Relaxed structures: Im-3m Cs(110) on I4/mcm Mo5Si3(101)

6 cells of Cs(110) on 3 of Mo5Si3(101), with [1-1-1] along [10-1]; the film is strained by +1.3% and −4.2% in the plane and +0.8% along its normal. The learned potential PET-MAD placed the film on the substrate, for up to three pairs of terminations. DFT then relaxed up to 6 Å on each side of the interface, with the rest of the substrate held and the rest of the film rigid, and the same atoms of each slab alone.

The interface (Cs18Mo90Si54), relaxed in r2SCAN+rVV10:
162
Lattice="8.0644 7.1904 0 -13.6489 7.1904 0 0 0 38.4" pbc="T T F"
Mo -10.551 6.407 7.634
Mo -3.313 6.407 7.634
Mo 3.924 6.407 7.634
Si 0.824 2.881 7.839
Si -5.587 10.071 7.839
Si 1.651 10.071 7.839
Si -2.714 3.94 7.864
Si -9.125 11.13 7.864
Si -1.887 11.13 7.864
Mo -13.004 7.566 7.995
Mo -5.766 7.566 7.995
Mo 1.472 7.566 7.995
Mo -7.71 5.128 8.087
Mo -0.472 5.128 8.087
Mo -6.883 12.318 8.087
Si -8.39 7.575 8.223
Si -1.153 7.575 8.223
Si 6.085 7.575 8.223
Mo -10.523 9.014 8.376
Mo -3.285 9.014 8.376
Mo 3.953 9.014 8.376
Mo -5.034 4.797 8.8
Mo 2.204 4.797 8.8
Mo -4.207 11.987 8.8
Mo -1.205 2.496 9.4
Mo -7.616 9.686 9.4
Mo -0.378 9.686 9.4
Si -11.415 7.007 9.955
Si -4.177 7.007 9.955
Si 3.06 7.007 9.955
Mo -9.39 5.521 10.077
Mo -2.152 5.521 10.077
Mo 5.086 5.521 10.077
Si -3.492 3.345 10.231
Si 3.746 3.345 10.231
Mo -6.732 6.927 10.159
Mo 0.506 6.927 10.159
Mo 7.744 6.927 10.159
Si -2.665 10.536 10.231
Mo 1.382 2.195 10.383
Mo -5.029 9.385 10.383
Mo 2.208 9.385 10.383
Si -7.145 4.357 10.568
Si 0.093 4.357 10.568
Si -6.318 11.547 10.568
Mo -9.395 8.104 10.988
Mo -2.157 8.104 10.988
Mo 5.081 8.104 10.988
Mo -4.893 4.998 11.617
Mo 2.345 4.998 11.617
Mo -4.066 12.188 11.617
Si -0.725 1.524 12.019
Si -7.136 8.715 12.019
Si 0.102 8.715 12.019
Mo -1.992 3.683 12.269
Mo -8.403 10.874 12.269
Mo -1.165 10.874 12.269
Si -4.333 2.59 12.405
Si 2.905 2.59 12.405
Mo -7.552 6.182 12.384
Mo -0.314 6.182 12.384
Mo 6.924 6.182 12.384
Si -3.506 9.78 12.405
Mo -12.112 7.569 12.496
Mo -4.875 7.57 12.496
Mo 2.363 7.57 12.496
Si -10.108 6.053 12.743
Si -2.87 6.053 12.743
Si 4.367 6.053 12.743
Mo 0.552 3.382 13.137
Mo -5.859 10.573 13.137
Mo 1.379 10.573 13.137
Mo -9.241 8.23 13.807
Mo -2.004 8.231 13.807
Mo 5.234 8.231 13.807
Si -5.819 5.56 14.202
Si 1.419 5.56 14.202
Si -4.992 12.75 14.202
Mo -3.795 4.059 14.441
Mo 3.443 4.059 14.441
Mo -2.968 11.25 14.442
Si 2.062 1.853 14.567
Mo -8.385 5.432 14.581
Mo -1.147 5.432 14.581
Mo 6.091 5.432 14.581
Si -4.349 9.043 14.567
Si 2.888 9.043 14.567
Mo -0.286 0.757 14.669
Mo -6.697 7.947 14.669
Mo 0.541 7.947 14.669
Si -1.556 2.906 14.96
Si -7.967 10.097 14.96
Si -0.729 10.097 14.96
Mo -11.037 6.624 15.303
Mo -3.799 6.624 15.303
Mo 3.439 6.625 15.303
Mo -6.527 3.551 15.968
Mo 0.711 3.551 15.968
Mo -5.7 10.742 15.969
Si -8.776 7.224 16.402
Si -1.538 7.224 16.402
Si 5.7 7.225 16.402
Mo -3.622 2.203 16.592
Mo -10.033 9.393 16.592
Mo -2.795 9.393 16.593
Si -12.418 8.27 16.737
Si -5.181 8.27 16.736
Si 2.057 8.271 16.737
Mo -1.96 4.681 16.818
Mo -6.494 6.076 16.825
Mo 0.744 6.075 16.824
Mo -8.371 11.872 16.818
Mo -1.132 11.872 16.819
Mo -5.667 13.266 16.824
Si -4.487 4.575 17.032
Si 2.751 4.575 17.031
Si -3.66 11.766 17.032
Mo -1.031 1.937 17.529
Mo -7.443 9.127 17.529
Mo -0.206 9.127 17.529
Mo -10.869 6.808 18.141
Mo -3.632 6.807 18.139
Mo 3.606 6.808 18.139
Mo 1.823 2.58 18.632
Mo -4.589 9.77 18.633
Mo 2.647 9.771 18.633
Si -7.513 4.061 18.682
Si -0.272 4.063 18.676
Si -6.682 11.255 18.673
Mo -8.257 6.46 18.867
Mo -1.022 6.46 18.867
Mo 6.218 6.461 18.866
Mo -2.933 4.1 19.036
Mo 4.306 4.1 19.037
Mo -2.106 11.288 19.036
Si 0.458 0.417 19.111
Si -5.955 7.607 19.109
Si 1.282 7.608 19.11
Si -9.478 8.738 19.143
Si -2.243 8.736 19.144
Si 4.995 8.738 19.14
Mo -5.336 5.128 19.364
Mo 1.904 5.129 19.362
Mo -4.506 12.32 19.365
Cs -0.662 2.596 21.821
Cs -7.033 9.804 21.828
Cs 0.146 9.776 21.833
Cs -3.569 6.966 22.048
Cs 3.689 6.982 22.033
Cs -10.732 6.959 22.052
Cs 0.526 0.808 26.497
Cs 4.558 4.403 26.497
Cs -1.335 5.602 26.497
Cs -7.229 6.8 26.497
Cs 2.697 9.197 26.497
Cs -3.197 10.395 26.497
Cs -2.419 1.406 30.88
Cs 1.613 5.001 30.88
Cs -4.281 6.199 30.88
Cs -10.175 7.398 30.88
Cs -0.249 9.795 30.88
Cs -6.142 10.993 30.88

The strained slab of Im-3m Cs(110) alone (Cs18), relaxed in r2SCAN+rVV10:
18
Lattice="8.0644 7.1904 0 -13.6489 7.1904 0 0 0 22.4" pbc="T T F"
Cs -2.386 1.483 6.791
Cs 1.647 5.081 6.825
Cs -4.286 6.267 6.849
Cs -10.163 7.482 6.824
Cs -0.235 9.868 6.799
Cs -6.123 11.078 6.828
Cs 0.479 0.88 11.225
Cs 4.511 4.476 11.225
Cs -1.383 5.674 11.225
Cs -7.276 6.872 11.225
Cs 2.65 9.269 11.225
Cs -3.244 10.468 11.225
Cs -2.467 1.478 15.609
Cs 1.566 5.073 15.609
Cs -4.328 6.272 15.609
Cs -10.222 7.47 15.609
Cs -0.296 9.867 15.609
Cs -6.19 11.065 15.609

The interface (Cs18Mo90Si54), relaxed in r2SCAN+rVV10:
162
Lattice="8.0644 7.1904 0 -13.6489 7.1904 0 0 0 38.4" pbc="T T F"
Mo -1.301 2.335 7.442
Mo -7.712 9.526 7.442
Mo -0.474 9.526 7.442
Mo -10.583 6.493 7.968
Mo -3.345 6.493 7.968
Mo 3.893 6.493 7.968
Si 1.044 2.914 8.062
Si -5.367 10.104 8.062
Si 1.871 10.104 8.062
Si -2.831 4.053 8.268
Si 4.407 4.053 8.268
Si -2.004 11.243 8.268
Mo -13.018 7.653 8.386
Mo -5.78 7.653 8.386
Mo 1.458 7.653 8.386
Mo -7.694 4.979 8.463
Mo -0.456 4.979 8.463
Mo -6.867 12.169 8.463
Si -8.351 7.39 8.614
Si -1.113 7.39 8.614
Si 6.125 7.39 8.614
Mo -10.383 8.955 8.713
Mo -3.145 8.955 8.713
Mo 4.092 8.955 8.713
Mo -5.06 4.838 9.241
Mo 2.178 4.838 9.241
Mo -4.233 12.028 9.241
Mo -1.167 2.445 9.878
Mo -7.579 9.636 9.878
Mo -0.341 9.636 9.878
Si -11.389 7.009 10.339
Si -4.151 7.01 10.339
Si 3.087 7.01 10.339
Mo -9.372 5.493 10.479
Mo -2.134 5.493 10.479
Mo 5.104 5.493 10.479
Si -3.501 3.326 10.621
Mo -6.716 6.93 10.572
Mo 0.522 6.93 10.572
Mo 7.76 6.93 10.572
Si -9.913 10.517 10.621
Si -2.675 10.517 10.621
Mo 1.384 2.185 10.758
Mo -5.027 9.376 10.758
Mo 2.211 9.376 10.758
Si -7.129 4.36 10.995
Si 0.109 4.36 10.995
Si -6.302 11.55 10.995
Mo -9.391 8.102 11.404
Mo -2.154 8.102 11.404
Mo 5.084 8.102 11.404
Mo -4.883 4.995 12.042
Mo 2.355 4.995 12.042
Mo -4.057 12.185 12.042
Si -0.727 1.505 12.461
Si -7.138 8.695 12.461
Si 0.1 8.695 12.461
Mo -2.004 3.676 12.678
Mo -8.415 10.866 12.678
Mo -1.177 10.866 12.678
Si -4.345 2.58 12.792
Si 2.893 2.58 12.792
Mo -7.55 6.175 12.792
Mo -0.312 6.175 12.792
Mo 6.925 6.175 12.792
Si -3.518 9.77 12.792
Mo -12.112 7.569 12.906
Mo -4.875 7.57 12.906
Mo 2.363 7.57 12.906
Si -10.108 6.053 13.153
Si -2.87 6.053 13.153
Si 4.367 6.053 13.153
Mo 0.552 3.382 13.548
Mo -5.859 10.573 13.548
Mo 1.379 10.573 13.548
Mo -9.241 8.23 14.217
Mo -2.004 8.231 14.217
Mo 5.234 8.231 14.217
Si -5.816 5.561 14.607
Si 1.422 5.561 14.607
Si -4.99 12.752 14.607
Mo -3.8 4.051 14.879
Mo 3.438 4.05 14.88
Mo -2.974 11.241 14.879
Si 2.062 1.848 14.966
Mo -8.377 5.43 14.976
Mo -1.139 5.431 14.976
Si -4.35 9.039 14.966
Si 2.888 9.039 14.966
Mo -7.55 12.621 14.976
Mo -0.286 0.76 15.08
Mo -6.698 7.951 15.08
Mo 0.54 7.951 15.08
Si -1.532 2.904 15.363
Si -7.943 10.095 15.363
Si -0.705 10.095 15.363
Mo -11.032 6.612 15.717
Mo -3.795 6.612 15.717
Mo 3.443 6.612 15.718
Mo -6.49 3.562 16.418
Mo 0.748 3.562 16.417
Mo -5.664 10.752 16.418
Si -8.77 7.249 16.777
Si -1.533 7.248 16.778
Si 5.705 7.249 16.777
Mo -3.651 2.211 16.993
Mo -10.061 9.4 16.993
Mo -2.824 9.4 16.993
Si 1.186 1.073 17.127
Si -5.226 8.264 17.127
Si 2.012 8.264 17.127
Mo -1.965 4.664 17.203
Mo -6.508 6.081 17.232
Mo 0.729 6.082 17.233
Mo -8.374 11.855 17.204
Mo -1.137 11.854 17.204
Mo -5.682 13.272 17.232
Si -4.531 4.576 17.703
Si 2.709 4.577 17.698
Si -3.703 11.768 17.698
Mo -1.07 1.952 17.942
Mo -7.481 9.144 17.944
Mo -0.243 9.144 17.942
Mo -10.865 6.847 18.449
Mo -3.629 6.845 18.449
Mo 3.609 6.846 18.451
Mo 1.902 2.437 18.998
Si -7.282 4.08 19.034
Si -0.044 4.08 19.029
Mo -4.511 9.628 18.998
Mo 2.726 9.627 18.999
Si -6.454 11.271 19.032
Mo -8.381 6.408 19.236
Mo -1.144 6.407 19.237
Mo 6.095 6.409 19.235
Mo -2.717 3.946 19.324
Mo -9.131 11.135 19.323
Mo -1.893 11.136 19.323
Si -13.276 7.513 19.398
Si -6.038 7.512 19.398
Si 1.197 7.515 19.398
Si -9.491 8.646 19.635
Si -2.255 8.645 19.629
Si 4.983 8.647 19.631
Cs -4.768 5.419 21.864
Cs 2.456 5.423 21.851
Cs -3.932 12.619 21.854
Cs -0.715 2.321 22.106
Cs -7.116 9.503 22.119
Cs 0.082 9.504 22.119
Cs -1.829 4.8 26.586
Cs -7.722 5.998 26.586
Cs -13.616 7.197 26.586
Cs 2.204 8.395 26.586
Cs -3.69 9.593 26.586
Cs -9.584 10.792 26.586
Cs 1.119 4.199 30.969
Cs -4.774 5.398 30.969
Cs -10.668 6.596 30.969
Cs 5.152 7.794 30.969
Cs -0.742 8.993 30.969
Cs -6.636 10.191 30.969

The interface (Cs18Mo90Si54), relaxed in r2SCAN+rVV10:
162
Lattice="8.0644 7.1904 0 -13.6489 7.1904 0 0 0 38.4" pbc="T T F"
Si 0.787 2.928 7.548
Si -5.624 10.119 7.548
Si 1.614 10.119 7.548
Si -2.735 4.051 7.679
Si 4.503 4.052 7.679
Si -1.909 11.242 7.679
Mo -7.682 5.144 7.849
Mo -0.445 5.144 7.849
Mo -13.129 7.645 7.784
Mo -5.891 7.645 7.784
Mo 1.346 7.645 7.784
Mo -6.856 12.334 7.849
Si -8.562 7.525 8.071
Si -1.324 7.525 8.071
Si 5.914 7.525 8.071
Mo -10.597 9.096 8.077
Mo -3.359 9.096 8.077
Mo 3.879 9.096 8.077
Mo -5.052 4.788 8.593
Mo 2.185 4.788 8.593
Mo -4.226 11.979 8.593
Mo -1.214 2.475 9.121
Mo -7.625 9.666 9.121
Mo -0.387 9.666 9.121
Si -11.404 6.999 9.526
Si -4.167 6.999 9.526
Si 3.071 6.999 9.526
Mo -9.381 5.503 9.825
Mo -2.143 5.503 9.825
Mo 5.095 5.503 9.825
Si -3.483 3.337 9.946
Mo -6.737 6.963 9.906
Mo 0.501 6.963 9.906
Mo 7.739 6.963 9.906
Si -9.894 10.528 9.946
Si -2.657 10.528 9.946
Mo 1.381 2.209 10.092
Mo -5.031 9.399 10.092
Mo 2.207 9.4 10.092
Si -7.143 4.35 10.276
Si 0.095 4.35 10.276
Si -6.316 11.54 10.276
Mo -9.414 8.085 10.667
Mo -2.176 8.085 10.667
Mo 5.062 8.085 10.667
Mo -4.895 4.992 11.328
Mo 2.342 4.992 11.328
Mo -4.069 12.183 11.328
Si -0.746 1.523 11.756
Si -7.157 8.713 11.756
Si 0.081 8.713 11.756
Mo -1.998 3.68 11.984
Mo -8.409 10.87 11.984
Mo -1.171 10.87 11.984
Si -4.336 2.582 12.113
Mo -7.554 6.175 12.104
Mo -0.316 6.175 12.104
Mo 6.922 6.175 12.104
Si -10.747 9.772 12.113
Si -3.509 9.772 12.113
Mo -12.119 7.561 12.196
Mo -4.882 7.562 12.196
Mo 2.356 7.562 12.196
Si -10.108 6.053 12.455
Si -2.87 6.053 12.455
Si 4.367 6.053 12.455
Mo 0.552 3.382 12.85
Mo -5.859 10.573 12.85
Mo 1.379 10.573 12.85
Mo -9.241 8.23 13.52
Mo -2.004 8.231 13.52
Mo 5.234 8.231 13.52
Si -5.819 5.56 13.914
Si 1.419 5.56 13.914
Si -4.992 12.75 13.914
Mo -3.815 4.043 14.161
Mo 3.423 4.043 14.161
Mo -2.988 11.233 14.161
Si 2.067 1.843 14.275
Mo -8.377 5.438 14.275
Mo -1.139 5.438 14.275
Mo 6.099 5.438 14.275
Si -4.345 9.033 14.275
Si 2.893 9.033 14.275
Mo -0.268 0.75 14.394
Mo -6.679 7.941 14.393
Mo 0.559 7.941 14.393
Si -1.548 2.926 14.625
Si -7.96 10.116 14.626
Si -0.722 10.116 14.625
Mo -11.038 6.615 15.003
Mo -3.8 6.615 15.004
Mo 3.439 6.615 15.003
Mo -6.519 3.54 15.703
Mo 0.718 3.54 15.704
Mo -5.694 10.73 15.704
Si -8.793 7.223 16.072
Si -1.554 7.224 16.071
Si 5.683 7.223 16.072
Mo -3.642 2.215 16.304
Mo -10.054 9.405 16.306
Mo -2.815 9.405 16.304
Mo -1.981 4.685 16.514
Si -12.401 8.277 16.475
Si -5.163 8.277 16.474
Si 2.075 8.278 16.476
Mo -8.39 11.875 16.514
Mo -1.153 11.876 16.512
Mo -6.518 6.1 16.564
Mo 0.721 6.102 16.565
Mo -5.692 13.291 16.566
Si -4.51 4.579 16.794
Si 2.728 4.58 16.792
Si -3.685 11.77 16.791
Mo -1.095 1.965 17.166
Mo -7.505 9.155 17.168
Mo -0.267 9.155 17.166
Mo -10.856 6.75 17.845
Mo -3.615 6.753 17.844
Mo 3.621 6.753 17.843
Mo 1.654 2.621 18.401
Si -7.588 4.21 18.448
Si -0.344 4.211 18.44
Mo -4.755 9.816 18.398
Mo 2.483 9.816 18.399
Si -6.761 11.398 18.451
Mo -8.219 6.644 18.558
Mo -0.978 6.645 18.556
Mo 6.26 6.643 18.56
Mo 4.315 3.945 18.767
Mo -2.915 3.953 18.773
Mo -2.096 11.139 18.766
Si -13.053 7.487 18.912
Si -5.816 7.49 18.906
Si 1.431 7.489 18.928
Si -9.711 8.691 18.938
Si -2.467 8.695 18.93
Si 4.77 8.696 18.93
Mo -5.325 5.031 19.174
Mo 1.924 5.027 19.179
Mo -4.494 12.217 19.18
Mo -0.961 2.055 19.615
Mo -7.378 9.238 19.616
Mo -0.134 9.243 19.615
Cs -8.846 5.479 21.888
Cs -1.314 5.485 21.935
Cs 5.616 5.494 21.903
Cs -11.442 8.911 22.036
Cs -4.175 8.865 22.014
Cs 3.128 9.087 22.054
Cs -1.699 2.139 26.513
Cs 2.333 5.735 26.513
Cs -3.561 6.933 26.513
Cs -9.455 8.132 26.513
Cs 0.471 10.528 26.513
Cs -5.422 11.727 26.513
Cs 1.249 1.539 30.896
Cs -4.645 2.737 30.896
Cs 5.281 5.134 30.896
Cs -0.613 6.333 30.896
Cs -6.506 7.531 30.896
Cs -2.474 11.126 30.896
